Relaxed crystal structures

NaCu2O4 (P2/c), relaxed in r2SCAN:
{"group": "P2/c", "cell": {"a": 5.9, "b": 5.435, "c": 5.602, "beta": 112.16}, "sites": [["Na", "2f", 0.5, 0.3444, 0.25], ["Cu", "2e", 0, 0.1287, 0.25], ["Cu", "2e", 0, 0.6293, 0.25], ["O", "4g", 0.1952, 0.3807, 0.4328], ["O", "4g", 0.1788, 0.8769, 0.4552]]}

Cu3O4 (P-1), relaxed in r2SCAN:
{"group": "P-1", "cell": {"a": 3.737, "b": 4.312, "c": 4.994, "alpha": 86.06, "beta": 88.97, "gamma": 85.14}, "sites": [["Cu", "1a", 0, 0, 0], ["Cu", "1e", 0.5, 0.5, 0], ["Cu", "1f", 0.5, 0, 0.5], ["O", "2i", 0.2388, 0.7641, 0.7532], ["O", "2i", 0.2977, 0.7751, 0.2397]]}

Na3Cu4O8 (P-1), relaxed in r2SCAN:
{"group": "P-1", "cell": {"a": 6.167, "b": 5.418, "c": 5.468, "alpha": 75.51, "beta": 87.16, "gamma": 89.96}, "sites": [["Na", "1c", 0, 0.5, 0], ["Na", "2i", 0.5023, 0.2482, -0.0014], ["Cu", "2i", 0.748, 0.1253, 0.4942], ["Cu", "2i", 0.7478, 0.6273, 0.49], ["O", "2i", 0.8162, 0.3265, 0.6997], ["O", "2i", 0.8078, 0.8193, 0.7072], ["O", "2i", 0.6863, 0.4296, 0.2753], ["O", "2i", 0.6675, 0.9285, 0.2904]]}

Li3Cu4O8 (P-1), relaxed in r2SCAN:
{"group": "P-1", "cell": {"a": 5.98, "b": 5.309, "c": 5.053, "alpha": 74.84, "beta": 93.04, "gamma": 91.47}, "sites": [["Li", "1c", 0, 0.5, 0], ["Li", "2i", 0.4421, 0.2379, 0.0476], ["Cu", "2i", 0.7545, 0.1177, 0.476], ["Cu", "2i", 0.7573, 0.6202, 0.4684], ["O", "2i", 0.8697, 0.3206, 0.6874], ["O", "2i", 0.8186, 0.8056, 0.7189], ["O", "2i", 0.6911, 0.4265, 0.2215], ["O", "2i", 0.6266, 0.9183, 0.267]]}

Na6Cu7O14 (C2/m), relaxed in r2SCAN:
{"group": "C2/m", "cell": {"a": 6.358, "b": 18.934, "c": 6.145, "beta": 120.31}, "sites": [["Na", "4h", 0, 0.0715, 0.5], ["Na", "4h", 0, 0.2197, 0.5], ["Na", "4h", 0, 0.3783, 0.5], ["Cu", "2a", 0, 0, 0], ["Cu", "4g", 0, 0.1431, 0], ["Cu", "4g", 0, 0.2857, 0], ["Cu", "4g", 0, 0.4287, 0], ["O", "8j", 0.1467, 0.0717, 0.2198], ["O", "8j", 0.1588, 0.2143, 0.2227], ["O", "8j", 0.1615, 0.3572, 0.2212], ["O", "4i", 0.169, 0.5, 0.2142]]}

Ag3Cu4O8 (P-1), relaxed in r2SCAN:
{"group": "P-1", "cell": {"a": 6.379, "b": 5.536, "c": 6.025, "alpha": 63.76, "beta": 77.96, "gamma": 78.5}, "sites": [["Ag", "1c", 0, 0.5, 0], ["Ag", "2i", 0.5173, 0.246, -0.0012], ["Cu", "2i", 0.7508, 0.174, 0.5004], ["Cu", "2i", 0.7552, 0.6766, 0.4907], ["O", "2i", 0.7926, 0.3176, 0.7088], ["O", "2i", 0.781, 0.8071, 0.7182], ["O", "2i", 0.7196, 0.5384, 0.2727], ["O", "2i", 0.7178, 1.0372, 0.2862]]}

AgCu2O4 (C2/m), relaxed in r2SCAN:
{"group": "C2/m", "cell": {"a": 11.449, "b": 2.793, "c": 5.324, "beta": 108.23}, "sites": [["Ag", "2a", 0, 0, 0], ["Cu", "4i", 0.1387, 0.5, 0.5856], ["O", "4i", 0.1422, 0, 0.357], ["O", "4i", 0.1293, 0, 0.8027]]}

AgCu2O4 (C2/m), relaxed in r2SCANh:
{"group": "C2/m", "cell": {"a": 11.583, "b": 2.777, "c": 5.304, "beta": 108.53}, "sites": [["Ag", "2a", 0, 0, 0], ["Cu", "4i", 0.1381, 0.5, 0.5815], ["O", "4i", 0.1429, 0, 0.3546], ["O", "4i", 0.1236, 0, 0.793]]}

AgCu2O4 (P21/c), relaxed in r2SCAN:
{"group": "P2_1/c", "cell": {"a": 3.632, "b": 8.536, "c": 5.305, "beta": 103.28}, "sites": [["Ag", "2a", 0, 0, 0], ["Cu", "4e", 0.3154, 0.1413, 0.5435], ["O", "4e", 0.1034, 0.2008, 0.8171], ["O", "4e", 0.4798, 0.0391, 0.28]]}

AgCu2O4 (P21), relaxed in r2SCAN:
{"group": "P2_1", "cell": {"a": 3.449, "b": 8.697, "c": 5.327, "beta": 105.52}, "sites": [["Ag", "2a", 0.3016, 0.152, 0.3055], ["Cu", "2a", 0.0192, 0.0101, 0.7559], ["Cu", "2a", 0.72, 0.8687, 0.194], ["O", "2a", 0.0562, 0.1995, 0.6052], ["O", "2a", 0.9728, 0.8275, 0.9246], ["O", "2a", 0.4864, 0.0512, 0.013], ["O", "2a", 0.5736, 0.9592, 0.486]]}

AgCu2O4 (C2/m), relaxed in r2SCAN:
{"group": "C2/m", "cell": {"a": 7.319, "b": 7.22, "c": 6.02, "beta": 107.15}, "sites": [["Ag", "2a", 0, 0, 0], ["Ag", "2b", 0, 0.5, 0], ["Cu", "8j", 0.1786, 0.2504, 0.7055], ["O", "4i", 0.1313, 0, 0.7503], ["O", "4i", 0.2493, 0, 0.2544], ["O", "8j", 0.065, 0.3125, 0.2688]]}
